Relaxed structures: Im-3m Li(100) on Pmmn Ag3Sn(001)

7 cells of Li(100) on 3 of Ag3Sn(001), with [01-2] along [110]; the film is strained by +3.6% and −1.7% in the plane and −0.9% along its normal. The learned potential PET-MAD placed the film on the substrate, for up to three pairs of terminations. DFT then relaxed up to 6 Å on each side of the interface, with the rest of the substrate held and the rest of the film rigid, and the same atoms of each slab alone.

The interface (Ag54Li49Sn18), relaxed in r2SCAN+rVV10:
121
Lattice="4.7635 6.0215 0 -9.527 6.0215 0 0 0 40.32" pbc="T T F"
Sn -7.144 6.023 7.391
Sn -2.381 6.023 7.391
Sn 2.383 6.023 7.391
Ag -2.38 3.011 7.624
Ag -7.143 9.032 7.624
Ag -2.38 9.032 7.624
Ag 0.004 1.472 8.266
Ag -4.762 4.548 8.27
Ag 0.002 4.548 8.27
Ag -4.76 7.494 8.266
Ag 0.004 7.494 8.266
Ag -4.762 10.569 8.27
Ag -7.145 4.544 10.021
Ag -2.381 4.544 10.021
Ag 2.382 4.544 10.021
Ag -7.144 7.495 10.019
Ag -2.381 7.495 10.019
Ag 2.383 7.495 10.019
Ag -4.765 6.021 10.821
Ag -0.002 6.021 10.821
Ag 4.762 6.021 10.821
Sn 0 3.009 10.876
Sn -4.764 9.031 10.876
Sn 0 9.031 10.876
Ag -2.382 3.011 12.626
Ag 2.382 3.011 12.626
Sn -7.145 6.022 12.601
Sn -2.382 6.021 12.601
Sn 2.382 6.021 12.601
Ag -2.382 9.032 12.626
Ag 0 1.505 13.473
Ag -4.763 4.517 13.473
Ag 0 4.517 13.473
Ag -4.763 7.526 13.473
Ag 0 7.526 13.473
Ag -4.763 10.538 13.473
Ag -2.382 1.506 15.157
Ag -7.145 4.516 15.157
Ag -2.382 4.516 15.157
Ag 2.382 4.516 15.157
Ag -7.145 7.528 15.157
Ag -2.382 7.527 15.157
Ag 0 0 16.003
Sn -4.764 3.011 16.029
Sn 0 3.011 16.029
Ag -4.763 6.021 16.003
Ag 0 6.021 16.003
Sn -4.763 9.032 16.029
Ag -2.383 3.011 17.764
Ag 2.382 3.011 17.765
Ag -2.384 9.033 17.767
Sn -7.146 6.022 17.867
Sn -2.374 6.03 17.852
Sn 2.372 6.014 17.852
Ag 0.01 4.449 18.629
Ag -0.013 7.594 18.631
Ag -0.017 1.522 18.654
Ag -4.75 4.501 18.654
Ag -4.755 7.579 18.651
Ag -4.774 10.487 18.65
Ag -2.448 1.552 20.345
Ag -2.321 4.471 20.344
Ag -7.141 7.615 20.338
Ag -2.392 10.45 20.339
Ag 2.359 4.496 20.375
Ag -2.361 7.546 20.378
Ag -0.001 6.019 21.024
Ag -4.814 6.085 21.103
Ag -4.72 11.982 21.104
Sn -4.712 3.216 21.35
Sn -0.058 2.809 21.35
Sn -4.767 9.033 21.449
Li -2.601 5.888 22.579
Li -7.149 6.024 22.581
Li 2.59 6.151 22.577
Li 2.372 3.152 22.837
Li -2.381 8.893 22.837
Li -2.387 3.007 23.174
Li -0.018 4.638 23.271
Li 0.003 7.405 23.267
Li 0.262 1.622 23.897
Li -5.035 4.4 23.898
Li -4.815 7.431 23.895
Li -4.721 10.636 23.895
Li 1.661 5.65 25.163
Li -1.673 6.399 25.164
Li -7.15 6.022 25.828
Li -0.541 3.886 26.046
Li 0.53 8.16 26.043
Li -2.975 8.872 25.967
Li -6.562 9.196 25.966
Li -0.878 0.741 26.297
Li -3.894 5.279 26.298
Li 1.016 2.151 27.987
Li -2.387 3.011 27.987
Li -5.79 3.871 27.987
Li 1.696 5.592 27.987
Li -1.706 6.452 27.987
Li -5.109 7.312 27.987
Li -4.428 10.753 27.987
Li -1.026 0.863 29.657
Li -0.346 4.304 29.657
Li -3.748 5.164 29.657
Li -7.151 6.024 29.657
Li 0.335 7.744 29.657
Li -3.068 8.605 29.657
Li -6.47 9.465 29.657
Li 1.018 2.159 31.309
Li -2.385 3.019 31.309
Li -5.787 3.88 31.309
Li 1.698 5.6 31.309
Li -1.704 6.46 31.309
Li -5.107 7.32 31.309
Li -4.426 10.761 31.309
Li -1.024 0.869 33.14
Li -0.343 4.31 33.14
Li -3.746 5.17 33.14
Li -7.148 6.031 33.14
Li 0.337 7.751 33.14
Li -3.065 8.611 33.14
Li -6.468 9.472 33.14

The strained slab of Im-3m Li(100) alone (Li49), relaxed in r2SCAN+rVV10:
49
Lattice="4.7635 6.0215 0 -9.527 6.0215 0 0 0 24" pbc="T T F"
Li -1.023 0.865 6.847
Li -0.343 4.306 6.847
Li -3.745 5.166 6.847
Li -7.148 6.027 6.847
Li 0.338 7.747 6.847
Li -3.065 8.607 6.847
Li -6.467 9.467 6.847
Li 1.018 2.155 8.678
Li -2.385 3.015 8.678
Li -5.787 3.875 8.678
Li 1.699 5.596 8.678
Li -1.704 6.456 8.678
Li -5.107 7.316 8.678
Li -4.426 10.757 8.678
Li -1.025 0.859 10.33
Li -0.344 4.3 10.33
Li -3.747 5.16 10.33
Li -7.149 6.021 10.33
Li 0.336 7.741 10.33
Li -3.066 8.601 10.33
Li -6.469 9.461 10.33
Li 1.016 2.147 12.001
Li -2.386 3.007 12.001
Li -5.789 3.867 12.001
Li 1.697 5.587 12.001
Li -1.706 6.448 12.001
Li -5.108 7.308 12.001
Li -4.428 10.749 12.001
Li -1.026 0.859 13.67
Li -0.345 4.299 13.67
Li -3.748 5.16 13.67
Li -7.15 6.02 13.67
Li 0.336 7.74 13.67
Li -3.067 8.601 13.67
Li -6.47 9.461 13.67
Li 1.019 2.155 15.323
Li -2.384 3.015 15.323
Li -5.786 3.876 15.323
Li 1.699 5.596 15.323
Li -1.703 6.456 15.323
Li -5.106 7.316 15.323
Li -4.425 10.757 15.323
Li -1.023 0.865 17.153
Li -0.342 4.306 17.153
Li -3.745 5.166 17.153
Li -7.147 6.027 17.153
Li 0.338 7.747 17.153
Li -3.064 8.607 17.153
Li -6.467 9.467 17.153
